Relaxed surfaces of Ti2TlC (P63/mmc)

Miller indices refer to the conventional cell with roughly a = 3.2 Å, c = 14.2 Å. A slab's termination, or an adsorbate's site, needn't be the most stable one. Unless it was free, the lattice is the bulk crystal's, which may come from another functional.

A (0001) slab (2 C, 4 Ti and 2 Tl atoms), relaxed in r2SCAN with the first 3 atoms held:
8
Lattice="3.1607 0 0 -1.5803 2.7372 0 0 0 26.3863" pbc="T T F"
Tl 0 1.825 11.977
Ti 1.58 0.912 14.409
C 0 0 15.507
Ti 0 1.825 7.363
C 0 0 8.433
Ti 1.58 0.912 9.554
Ti 0 1.825 16.613
Tl 1.58 0.912 19.102

A (10-10) slab (8 C, 16 Ti and 8 Tl atoms), relaxed in r2SCAN with the first 16 atoms held:
32
Lattice="3.1607 0 0 0 14.1186 0 0 0 26.5613" pbc="T T F"
Tl 1.58 3.53 11
Ti 1.58 8.157 11
Ti 1.58 13.021 11
C 0 0 11.912
C 0 7.059 11.912
Ti 1.58 1.097 12.824
Ti 1.58 5.962 12.824
Tl 1.58 10.589 12.824
Tl 0 3.53 13.737
Ti 0 8.157 13.737
Ti 0 13.021 13.737
C 1.58 0 14.649
C 1.58 7.059 14.649
Ti 0 1.097 15.562
Ti 0 5.962 15.562
Tl 0 10.589 15.562
Tl 1.58 10.589 7.222
Ti 0 8.157 8.428
Ti 0 13.021 8.428
C 1.58 0.033 9.143
C 1.58 7.026 9.143
Tl 0 10.589 10.021
Ti 0 1.094 10.145
Ti 0 5.965 10.145
Ti 1.58 8.153 16.416
Ti 1.58 13.024 16.416
Tl 1.58 3.53 16.54
C 0 7.093 17.418
C 0 14.085 17.418
Ti 1.58 1.098 18.134
Ti 1.58 5.962 18.134
Tl 0 3.53 19.339

A (10-11) slab (8 C, 16 Ti and 8 Tl atoms), relaxed in r2SCAN with the first 13 atoms held:
32
Lattice="3.1607 0 0 1.5803 14.3815 0 0 0 26.3294" pbc="T T F"
C 3.161 12.819 11.142
Tl 1.58 9.18 11.366
Ti 3.161 6.618 11.798
Ti 1.58 13.722 12.246
C 1.58 5.367 12.485
Ti 3.161 11.394 12.724
Ti 3.161 4.116 13.172
Tl 1.58 1.555 13.605
C 1.58 12.298 13.829
Tl 3.161 8.659 14.053
Ti 1.58 6.097 14.486
Ti 3.161 13.201 14.934
C 3.161 4.846 15.173
Ti 3.161 12.32 7.682
Tl 3.161 9.532 8.413
C 1.58 13.354 8.436
Ti 1.58 7.117 9.294
Ti 3.161 14.209 9.604
C 3.161 5.871 9.765
Ti 1.58 11.863 10.053
Ti 1.58 4.637 10.533
Tl 3.161 2.112 10.683
Ti 1.58 10.885 15.432
Ti 1.58 3.575 15.82
Tl 3.161 1.013 16.347
C 3.161 11.821 16.564
Tl 1.58 8.159 16.9
Ti 3.161 5.546 17.135
Ti 1.58 12.742 17.504
C 1.58 4.303 17.878
Ti 3.161 3.063 18.381
Tl 1.58 0.497 19.12

A (10-12) slab (10 C, 20 Ti and 10 Tl atoms), relaxed in r2SCAN:
40
Lattice="3.1607 0 0 0 15.1428 0 0 0 27.4031" pbc="T T F"
Ti 0 11.266 7.62
Tl 0 8.414 7.846
Ti 1.58 5.908 8.351
C 1.58 12.109 8.549
C 0 4.607 8.63
Tl 0 0.69 8.785
Ti 1.58 3.26 9.148
Ti 0 12.811 9.828
Ti 1.58 10.405 9.902
Tl 1.58 7.607 10.684
Ti 0 4.993 10.773
C 1.58 3.636 11.212
C 0 11.142 11.15
Tl 1.58 14.833 11.426
Ti 0 2.279 11.615
Ti 1.58 11.869 12.359
Ti 0 9.487 12.475
Ti 1.58 3.986 13.285
Tl 0 6.579 13.325
C 0 2.624 13.702
C 1.58 10.195 13.702
Ti 1.58 1.261 14.118
Tl 0 13.811 14.079
Ti 0 10.903 14.928
Ti 1.58 8.521 15.044
Ti 0 2.968 15.788
Tl 1.58 5.557 15.977
C 1.58 1.611 16.192
C 0 9.248 16.253
Ti 0 0.255 16.63
Tl 1.58 12.783 16.72
Ti 1.58 9.985 17.501
Ti 0 7.579 17.576
Ti 1.58 1.987 18.255
Tl 0 4.558 18.618
C 0 0.641 18.773
C 1.58 8.281 18.854
Ti 1.58 14.483 19.052
Tl 0 11.976 19.557
Ti 0 9.124 19.783
